Relaxed structures: P-4m2 InGaSb2(001) [zincblende (100)] on P3121 Te(10-10)

8 cells of InGaSb2(001) on 6 of Te(10-10), with [100] along [1-210]; the film is strained by +0.5% and +0.4% in the plane and −0.5% along its normal. The learned potential PET-MAD placed the film on the substrate, for up to three pairs of terminations. DFT then relaxed up to 6 Å on each side of the interface, with the rest of the substrate held and the rest of the film rigid, and the same atoms of each slab alone.

The strained slab of P-4m2 InGaSb2(001) [zincblende (100)] alone (32 Ga, 32 In and 64 Sb atoms), relaxed in r2SCAN+rVV10:
128
Lattice="8.9331 0 0 0 17.851 0 0 0 35.84" pbc="T T F"
In 2.362 0.838 6.503
In 6.829 5.301 6.504
In 2.362 9.763 6.503
In 6.829 14.226 6.504
Sb 6.828 2.622 6.772
Sb 2.361 3.516 6.771
Sb 2.362 7.084 6.771
Sb 6.828 7.979 6.772
Sb 6.828 11.547 6.772
Sb 2.361 12.441 6.771
Sb 2.362 16.01 6.771
Sb 6.828 16.904 6.772
Ga 0.129 3.067 8.345
Ga 4.594 3.067 8.345
Ga 0.128 7.53 8.345
Ga 4.595 7.53 8.345
Ga 0.128 11.993 8.345
Ga 4.594 11.993 8.345
Ga 0.128 16.456 8.345
Ga 4.595 16.456 8.346
Sb 0.144 0.835 9.861
Sb 4.581 0.836 9.861
Sb 0.114 5.298 9.861
Sb 4.61 5.298 9.861
Sb 0.144 9.761 9.861
Sb 4.581 9.761 9.861
Sb 0.114 14.224 9.861
Sb 4.61 14.223 9.861
In 2.362 0.832 11.552
In 6.829 0.832 11.552
In 2.362 5.295 11.552
In 6.829 5.295 11.552
In 2.362 9.758 11.552
In 6.829 9.758 11.552
In 2.362 14.221 11.552
In 6.829 14.221 11.552
Sb 2.362 3.064 13.252
Sb 6.829 3.064 13.252
Sb 2.362 7.527 13.252
Sb 6.829 7.527 13.252
Sb 2.362 11.989 13.252
Sb 6.829 11.989 13.252
Sb 2.362 16.452 13.252
Sb 6.829 16.452 13.252
Ga 0.129 3.064 14.731
Ga 4.596 3.064 14.731
Ga 0.129 7.527 14.731
Ga 4.596 7.527 14.731
Ga 0.129 11.989 14.731
Ga 4.596 11.989 14.731
Ga 0.129 16.452 14.731
Ga 4.596 16.452 14.731
Sb 0.129 0.832 16.211
Sb 4.596 0.832 16.211
Sb 0.129 5.295 16.211
Sb 4.596 5.295 16.211
Sb 0.129 9.758 16.211
Sb 4.596 9.758 16.211
Sb 0.129 14.221 16.211
Sb 4.596 14.221 16.211
In 2.362 0.832 17.91
In 6.829 0.832 17.91
In 2.362 5.295 17.91
In 6.829 5.295 17.91
In 2.362 9.758 17.91
In 6.829 9.758 17.91
In 2.362 14.221 17.91
In 6.829 14.221 17.91
Sb 2.362 3.064 19.61
Sb 6.829 3.064 19.61
Sb 2.362 7.527 19.61
Sb 6.829 7.527 19.61
Sb 2.362 11.989 19.61
Sb 6.829 11.989 19.61
Sb 2.362 16.452 19.61
Sb 6.829 16.452 19.61
Ga 0.129 3.064 21.09
Ga 4.596 3.064 21.09
Ga 0.129 7.527 21.09
Ga 4.596 7.527 21.09
Ga 0.129 11.989 21.09
Ga 4.596 11.989 21.09
Ga 0.129 16.452 21.09
Ga 4.596 16.452 21.09
Sb 0.129 0.832 22.569
Sb 4.596 0.832 22.569
Sb 0.129 5.295 22.569
Sb 4.596 5.295 22.569
Sb 0.129 9.758 22.569
Sb 4.596 9.758 22.569
Sb 0.129 14.221 22.569
Sb 4.596 14.221 22.569
In 2.362 0.832 24.269
In 6.829 0.832 24.269
In 2.362 5.295 24.269
In 6.829 5.295 24.269
In 2.362 9.758 24.269
In 6.829 9.758 24.269
In 2.362 14.221 24.269
In 6.829 14.221 24.269
Sb 6.833 3.041 25.957
Sb 2.364 3.084 25.958
Sb 2.367 7.504 25.957
Sb 6.831 7.547 25.958
Sb 2.364 12.01 25.958
Sb 6.833 11.967 25.957
Sb 2.367 16.43 25.957
Sb 6.831 16.473 25.958
Ga 0.13 3.063 27.478
Ga 4.601 3.062 27.476
Ga 0.134 7.524 27.476
Ga 4.596 7.526 27.478
Ga 0.13 11.989 27.478
Ga 4.601 11.987 27.476
Ga 0.134 16.45 27.476
Ga 4.596 16.452 27.478
Sb 0.582 0.832 29.016
Sb 4.161 0.834 29.014
Sb 5.048 5.294 29.016
Sb 8.627 5.297 29.014
Sb 0.582 9.757 29.016
Sb 4.161 9.76 29.014
Sb 5.048 14.22 29.016
Sb 8.627 14.223 29.014
In 6.838 0.82 29.171
In 2.372 5.282 29.171
In 6.838 9.745 29.171
In 2.372 14.208 29.171

The interface (32 Ga, 32 In, 64 Sb and 108 Te atoms), relaxed in r2SCAN+rVV10:
236
Lattice="8.9331 0 0 0 17.851 0 0 0 60.48" pbc="T T F"
Te 2.749 5.838 6.875
Te 7.215 5.838 6.875
Te 2.749 11.788 6.875
Te 7.215 11.788 6.875
Te 2.749 17.738 6.875
Te 7.215 17.738 6.875
Te 1.069 1.902 7.787
Te 5.535 1.902 7.787
Te 1.069 7.852 7.787
Te 5.535 7.852 7.787
Te 1.069 13.802 7.787
Te 5.535 13.802 7.787
Te 2.817 3.876 8.899
Te 7.284 3.876 8.899
Te 2.817 9.826 8.899
Te 7.284 9.826 8.899
Te 2.817 15.777 8.899
Te 7.284 15.777 8.899
Te 0.573 5.936 10.795
Te 5.039 5.936 10.795
Te 0.573 11.886 10.795
Te 5.039 11.886 10.795
Te 0.573 17.837 10.795
Te 5.039 17.837 10.795
Te 3.282 1.983 11.808
Te 7.748 1.983 11.808
Te 3.282 7.934 11.808
Te 7.748 7.934 11.808
Te 3.282 13.884 11.808
Te 7.748 13.884 11.808
Te 0.592 3.967 12.834
Te 5.059 3.967 12.834
Te 0.592 9.917 12.834
Te 5.059 9.917 12.834
Te 0.592 15.868 12.834
Te 5.059 15.868 12.834
Te 2.826 0 14.65
Te 7.292 0 14.65
Te 2.826 5.95 14.65
Te 7.292 5.95 14.65
Te 2.826 11.901 14.65
Te 7.292 11.901 14.65
Te 1.048 1.983 15.677
Te 5.515 1.983 15.677
Te 1.048 7.934 15.677
Te 5.515 7.934 15.677
Te 1.048 13.884 15.677
Te 5.515 13.884 15.677
Te 2.826 3.967 16.703
Te 7.292 3.967 16.703
Te 2.826 9.917 16.703
Te 7.292 9.917 16.703
Te 2.826 15.868 16.703
Te 7.292 15.868 16.703
Te 0.592 0 18.519
Te 5.059 0 18.519
Te 0.592 5.95 18.519
Te 5.059 5.95 18.519
Te 0.592 11.901 18.519
Te 5.059 11.901 18.519
Te 3.282 1.983 19.545
Te 7.748 1.983 19.545
Te 3.282 7.934 19.545
Te 7.748 7.934 19.545
Te 3.282 13.884 19.545
Te 7.748 13.884 19.545
Te 0.592 3.967 20.571
Te 5.059 3.967 20.571
Te 0.592 9.917 20.571
Te 5.059 9.917 20.571
Te 0.592 15.868 20.571
Te 5.059 15.868 20.571
Te 2.826 0 22.387
Te 7.292 0 22.387
Te 2.826 5.95 22.387
Te 7.292 5.95 22.387
Te 2.826 11.901 22.387
Te 7.292 11.901 22.387
Te 1.048 1.983 23.413
Te 5.515 1.983 23.413
Te 1.048 7.934 23.413
Te 5.515 7.934 23.413
Te 1.048 13.884 23.413
Te 5.515 13.884 23.413
Te 7.301 15.863 24.434
Te 2.813 3.964 24.46
Te 2.789 9.96 24.455
Te 7.316 9.956 24.468
Te 2.818 15.836 24.458
Te 7.287 3.971 24.566
Te 4.785 11.973 26.13
Te 5.007 0.002 26.213
Te 0.659 0.138 26.166
Te 5.011 5.799 26.186
Te 0.7 11.788 26.465
Te 0.455 5.88 26.818
Te 3.243 1.907 27.152
Te 7.822 2.024 27.184
Te 2.865 13.8 27.188
Te 7.353 7.698 27.384
Te 3.103 8.005 27.372
Te 7.699 13.293 27.724
Te 5.009 9.972 28.092
Te 4.955 3.962 28.3
Te 0.632 16.134 28.257
Te 4.769 16.023 28.382
Te 0.759 3.81 28.923
Te 8.832 9.44 29.033
Ga 2.589 16.812 29.962
Ga 2.192 8.151 30.06
Ga 7.188 3.781 30.334
Ga 7.26 12.782 30.262
Sb 6.875 1.214 30.803
Sb 2.39 1.463 30.886
Sb 2.64 10.655 30.852
Sb 2.233 5.68 30.966
Sb 6.81 6.276 30.956
Sb 2.447 14.402 31.065
Sb 6.856 15.185 31.111
Sb 7.166 10.324 31.207
In 0.148 1.363 32.614
In 4.696 1.414 32.596
In 4.624 5.747 32.631
In 0.053 5.868 32.748
In 0.262 14.854 32.744
In 4.603 10.21 32.768
In 0.602 10.373 32.826
In 4.633 14.766 32.791
Sb 0.173 3.589 34.4
Sb 4.641 3.578 34.413
Sb 4.643 7.967 34.417
Sb 0.21 8.099 34.439
Sb 4.694 12.499 34.434
Sb 0.184 17.07 34.447
Sb 4.638 17.061 34.413
Sb 0.193 12.606 34.456
Ga 2.423 3.619 35.901
Ga 6.89 3.619 35.901
Ga 2.423 8.081 35.901
Ga 6.89 8.081 35.901
Ga 2.423 12.544 35.901
Ga 6.89 12.544 35.901
Ga 2.423 17.007 35.901
Ga 6.89 17.007 35.901
Sb 2.423 1.387 37.381
Sb 6.89 1.387 37.381
Sb 2.423 5.85 37.381
Sb 6.89 5.85 37.381
Sb 2.423 10.313 37.381
Sb 6.89 10.313 37.381
Sb 2.423 14.775 37.381
Sb 6.89 14.775 37.381
In 0.19 1.387 39.08
In 4.656 1.387 39.08
In 0.19 5.85 39.08
In 4.656 5.85 39.08
In 0.19 10.313 39.08
In 4.656 10.313 39.08
In 0.19 14.775 39.08
In 4.656 14.775 39.08
Sb 0.19 3.619 40.78
Sb 4.656 3.619 40.78
Sb 0.19 8.081 40.78
Sb 4.656 8.081 40.78
Sb 0.19 12.544 40.78
Sb 4.656 12.544 40.78
Sb 0.19 17.007 40.78
Sb 4.656 17.007 40.78
Ga 2.423 3.619 42.259
Ga 6.89 3.619 42.259
Ga 2.423 8.081 42.259
Ga 6.89 8.081 42.259
Ga 2.423 12.544 42.259
Ga 6.89 12.544 42.259
Ga 2.423 17.007 42.259
Ga 6.89 17.007 42.259
Sb 2.423 1.387 43.739
Sb 6.89 1.387 43.739
Sb 2.423 5.85 43.739
Sb 6.89 5.85 43.739
Sb 2.423 10.313 43.739
Sb 6.89 10.313 43.739
Sb 2.423 14.775 43.739
Sb 6.89 14.775 43.739
In 0.19 1.387 45.439
In 4.656 1.387 45.439
In 0.19 5.85 45.439
In 4.656 5.85 45.439
In 0.19 10.313 45.439
In 4.656 10.313 45.439
In 0.19 14.775 45.439
In 4.656 14.775 45.439
Sb 0.19 3.619 47.138
Sb 4.656 3.619 47.138
Sb 0.19 8.081 47.138
Sb 4.656 8.081 47.138
Sb 0.19 12.544 47.138
Sb 4.656 12.544 47.138
Sb 0.19 17.007 47.138
Sb 4.656 17.007 47.138
Ga 2.423 3.619 48.618
Ga 6.89 3.619 48.618
Ga 2.423 8.081 48.618
Ga 6.89 8.081 48.618
Ga 2.423 12.544 48.618
Ga 6.89 12.544 48.618
Ga 2.423 17.007 48.618
Ga 6.89 17.007 48.618
Sb 2.423 1.39 50.077
Sb 6.89 1.387 50.078
Sb 2.424 5.85 50.078
Sb 6.889 5.853 50.077
Sb 2.423 10.315 50.077
Sb 6.89 10.313 50.078
Sb 2.424 14.775 50.078
Sb 6.889 14.778 50.077
In 0.191 1.387 51.799
In 4.657 1.387 51.798
In 0.191 5.849 51.798
In 4.658 5.849 51.799
In 0.191 10.312 51.799
In 4.657 10.312 51.798
In 0.191 14.775 51.798
In 4.658 14.775 51.799
Ga 2.434 3.621 53.603
Sb 4.939 3.617 53.573
Sb 8.861 3.62 53.572
Sb 0.472 8.08 53.573
Sb 4.395 8.083 53.572
Ga 6.901 8.084 53.603
Ga 2.434 12.546 53.603
Sb 4.939 12.543 53.573
Sb 8.861 12.546 53.572
Sb 0.472 17.006 53.573
Sb 4.395 17.008 53.572
Ga 6.901 17.009 53.603

The strained slab of P-4m2 InGaSb2(001) [zincblende (100)] alone (32 Ga, 32 In and 64 Sb atoms), relaxed in r2SCAN+rVV10:
128
Lattice="8.9331 0 0 0 17.851 0 0 0 35.84" pbc="T T F"
Sb 6.88 1.157 6.564
Sb 2.412 1.717 6.565
Ga 6.88 3.669 6.575
Sb 2.413 5.621 6.564
Sb 6.879 6.181 6.565
Ga 2.413 8.133 6.575
Sb 6.88 10.083 6.563
Sb 2.413 10.645 6.565
Ga 6.88 12.595 6.575
Sb 2.414 14.544 6.563
Sb 6.879 15.107 6.564
Ga 2.414 17.056 6.575
In 0.179 1.436 8.366
In 4.646 1.437 8.365
In 0.18 5.9 8.365
In 4.645 5.9 8.366
In 0.179 10.363 8.366
In 4.647 10.363 8.365
In 0.18 14.825 8.364
In 4.646 14.825 8.366
Sb 0.178 3.668 10.081
Sb 4.647 3.668 10.081
Sb 0.18 8.131 10.081
Sb 4.645 8.131 10.081
Sb 0.179 12.594 10.081
Sb 4.647 12.594 10.081
Sb 0.18 17.055 10.081
Sb 4.645 17.056 10.081
Ga 2.413 3.665 11.555
Ga 6.879 3.665 11.555
Ga 2.413 8.128 11.555
Ga 6.879 8.128 11.555
Ga 2.413 12.591 11.555
Ga 6.879 12.591 11.555
Ga 2.413 17.053 11.555
Ga 6.879 17.053 11.555
Sb 2.413 1.434 13.034
Sb 6.879 1.434 13.034
Sb 2.413 5.896 13.034
Sb 6.879 5.896 13.034
Sb 2.413 10.359 13.034
Sb 6.879 10.359 13.034
Sb 2.413 14.822 13.034
Sb 6.879 14.822 13.034
In 0.179 1.434 14.734
In 4.646 1.434 14.734
In 0.179 5.896 14.734
In 4.646 5.896 14.734
In 0.179 10.359 14.734
In 4.646 10.359 14.734
In 0.179 14.822 14.734
In 4.646 14.822 14.734
Sb 0.179 3.665 16.433
Sb 4.646 3.665 16.433
Sb 0.179 8.128 16.433
Sb 4.646 8.128 16.433
Sb 0.179 12.591 16.433
Sb 4.646 12.591 16.433
Sb 0.179 17.053 16.433
Sb 4.646 17.053 16.433
Ga 2.413 3.665 17.913
Ga 6.879 3.665 17.913
Ga 2.413 8.128 17.913
Ga 6.879 8.128 17.913
Ga 2.413 12.591 17.913
Ga 6.879 12.591 17.913
Ga 2.413 17.053 17.913
Ga 6.879 17.053 17.913
Sb 2.413 1.434 19.392
Sb 6.879 1.434 19.392
Sb 2.413 5.896 19.392
Sb 6.879 5.896 19.392
Sb 2.413 10.359 19.392
Sb 6.879 10.359 19.392
Sb 2.413 14.822 19.392
Sb 6.879 14.822 19.392
In 0.179 1.434 21.092
In 4.646 1.434 21.092
In 0.179 5.896 21.092
In 4.646 5.896 21.092
In 0.179 10.359 21.092
In 4.646 10.359 21.092
In 0.179 14.822 21.092
In 4.646 14.822 21.092
Sb 0.179 3.665 22.791
Sb 4.646 3.665 22.791
Sb 0.179 8.128 22.791
Sb 4.646 8.128 22.791
Sb 0.179 12.591 22.791
Sb 4.646 12.591 22.791
Sb 0.179 17.053 22.791
Sb 4.646 17.053 22.791
Ga 2.413 3.665 24.271
Ga 6.879 3.665 24.271
Ga 2.413 8.128 24.271
Ga 6.879 8.128 24.271
Ga 2.413 12.591 24.271
Ga 6.879 12.591 24.271
Ga 2.413 17.053 24.271
Ga 6.879 17.053 24.271
Sb 2.412 1.436 25.73
Sb 6.88 1.433 25.731
Sb 2.413 5.896 25.731
Sb 6.879 5.899 25.73
Sb 2.412 10.362 25.73
Sb 6.88 10.359 25.731
Sb 2.413 14.822 25.731
Sb 6.879 14.825 25.73
In 0.181 1.433 27.453
In 4.647 1.433 27.451
In 0.18 5.896 27.451
In 4.647 5.896 27.453
In 0.181 10.359 27.453
In 4.647 10.358 27.451
In 0.18 14.821 27.451
In 4.647 14.821 27.453
Sb 4.928 3.664 29.226
Sb 8.851 3.666 29.225
Sb 0.462 8.127 29.226
Sb 4.384 8.129 29.225
Sb 4.928 12.589 29.226
Sb 8.851 12.592 29.225
Sb 0.462 17.052 29.226
Sb 4.384 17.055 29.225
Ga 2.424 3.667 29.257
Ga 6.891 8.13 29.257
Ga 2.424 12.593 29.257
Ga 6.891 17.056 29.257
